Relaxed structures: Fm-3m Co2MnSn(111) on Fm-3m NiSi2(111)

3 cells of Co2MnSn(111) on 4 of NiSi2(111), with [11-2] along [10-1]; the film is strained by +4.6% and +4.6% in the plane and −5.0% along its normal. The learned potential PET-MAD placed the film on the substrate, for up to three pairs of terminations. DFT then relaxed up to 6 Å on each side of the interface, with the rest of the substrate held and the rest of the film rigid, and the same atoms of each slab alone.

The interface (24 Co, 12 Mn, 16 Ni, 32 Si and 12 Sn atoms), relaxed in r2SCAN+rVV10:
96
Lattice="7.6007 0 0 -3.8004 6.5824 0 0 0 38.4" pbc="T T F"
Si -0.003 2.198 7.117
Si 3.797 2.198 7.117
Si -1.903 5.489 7.117
Si 1.897 5.489 7.117
Ni 3.797 0.004 7.877
Ni 7.597 0.004 7.877
Ni 1.897 3.296 7.877
Ni 5.697 3.296 7.877
Si 1.897 1.102 8.598
Si 5.697 1.102 8.598
Si -0.003 4.393 8.598
Si 3.797 4.393 8.598
Si 3.798 0.001 10.165
Si 7.598 0.001 10.165
Si 1.898 3.292 10.165
Si 5.698 3.292 10.165
Ni 1.897 1.099 10.962
Ni 5.698 1.099 10.962
Ni -0.003 4.39 10.962
Ni 3.798 4.39 10.962
Si -0.002 2.196 11.711
Si 3.798 2.196 11.711
Si -1.902 5.487 11.711
Si 1.898 5.487 11.711
Si 1.901 1.085 13.296
Si 5.701 1.123 13.302
Si 0.012 4.38 13.254
Si 3.807 4.38 13.271
Ni -1.881 5.436 14.007
Ni 1.903 5.489 13.986
Ni 0.007 2.223 14.059
Ni 3.778 2.204 14.052
Si 0.054 0.002 14.759
Si -0.017 6.565 14.844
Si 1.896 3.322 14.929
Si 5.684 3.29 14.918
Si 2.008 5.532 16.262
Si 3.72 2.189 16.401
Si -1.807 5.409 16.438
Si 0.034 2.327 16.451
Ni 0.143 0.045 16.929
Ni 0.053 6.577 17.074
Ni 5.646 3.209 17.196
Ni 1.951 3.436 17.245
Si 5.829 1.034 17.799
Si 4.029 4.454 18.213
Si 1.214 1.52 18.482
Si 1.224 5.466 18.62
Co 3.653 2.019 18.722
Co -0.138 3.704 18.849
Co 3.351 6.328 19.231
Mn -1.379 6.127 19.702
Mn 6.085 1.891 20.021
Mn 2.295 3.815 19.954
Co 4.813 4.037 20.452
Co 1.038 1.729 20.686
Co 1.077 6.149 20.74
Sn 3.602 1.778 21.484
Sn -0.246 3.961 21.521
Sn 3.603 6.134 21.653
Co -1.442 6.171 22.3
Co 6.108 1.77 22.398
Co 2.292 3.922 22.372
Mn 1.07 1.759 23.239
Mn 4.854 3.951 23.179
Mn 1.027 6.139 23.252
Co 3.586 1.761 24.044
Co -0.223 3.947 24.057
Co 3.583 6.141 24.116
Sn 6.117 1.756 24.925
Sn 2.317 3.95 24.925
Sn -1.484 6.144 24.925
Co 1.05 1.756 25.739
Co 4.85 3.95 25.739
Co 1.05 6.144 25.739
Mn 3.584 1.756 26.553
Mn -0.217 3.95 26.553
Mn 3.584 6.144 26.553
Co 6.117 1.756 27.366
Co 2.317 3.95 27.366
Co -1.484 6.144 27.366
Sn 1.05 1.756 28.18
Sn 4.85 3.95 28.18
Sn 1.05 6.144 28.18
Co 3.584 1.756 28.994
Co -0.217 3.95 28.994
Co 3.584 6.144 28.994
Mn 6.117 1.756 29.808
Mn 2.317 3.95 29.808
Mn -1.484 6.144 29.808
Co 1.05 1.756 30.622
Co 4.85 3.95 30.622
Co 1.05 6.144 30.622
Sn 3.584 1.756 31.435
Sn -0.217 3.95 31.435
Sn 3.584 6.144 31.435

The strained slab of Fm-3m Co2MnSn(111) alone (24 Co, 12 Mn and 12 Sn atoms), relaxed in r2SCAN+rVV10:
48
Lattice="7.6007 0 0 -3.8004 6.5824 0 0 0 25.6" pbc="T T F"
Co 3.268 1.583 6.62
Co -0.532 3.777 6.62
Co 3.268 5.972 6.62
Mn 5.8 1.581 7.381
Mn 2 3.775 7.381
Mn -1.8 5.969 7.381
Co 0.733 1.581 7.879
Co 4.533 3.775 7.879
Co 0.733 5.969 7.879
Sn 3.266 1.579 9.055
Sn -0.534 3.773 9.055
Sn 3.266 5.967 9.055
Co 5.8 1.579 9.844
Co 1.999 3.773 9.844
Co -1.801 5.967 9.844
Mn 0.732 1.579 10.666
Mn 4.533 3.773 10.666
Mn 0.732 5.967 10.666
Co 3.267 1.581 11.542
Co -0.533 3.775 11.542
Co 3.267 5.969 11.542
Sn 5.801 1.582 12.393
Sn 2.001 3.776 12.393
Sn -1.8 5.97 12.393
Co 0.734 1.582 13.207
Co 4.534 3.776 13.207
Co 0.734 5.97 13.207
Mn 3.268 1.582 14.021
Mn -0.533 3.776 14.021
Mn 3.267 5.97 14.021
Co 5.801 1.582 14.834
Co 2.001 3.776 14.834
Co -1.8 5.97 14.834
Sn 0.734 1.582 15.648
Sn 4.534 3.776 15.648
Sn 0.734 5.97 15.648
Co 3.268 1.582 16.462
Co -0.533 3.776 16.462
Co 3.267 5.97 16.462
Mn 5.801 1.582 17.276
Mn 2.001 3.776 17.276
Mn -1.8 5.97 17.276
Co 0.734 1.582 18.089
Co 4.534 3.776 18.089
Co 0.734 5.97 18.089
Sn 3.268 1.582 18.903
Sn -0.533 3.776 18.903
Sn 3.267 5.97 18.903
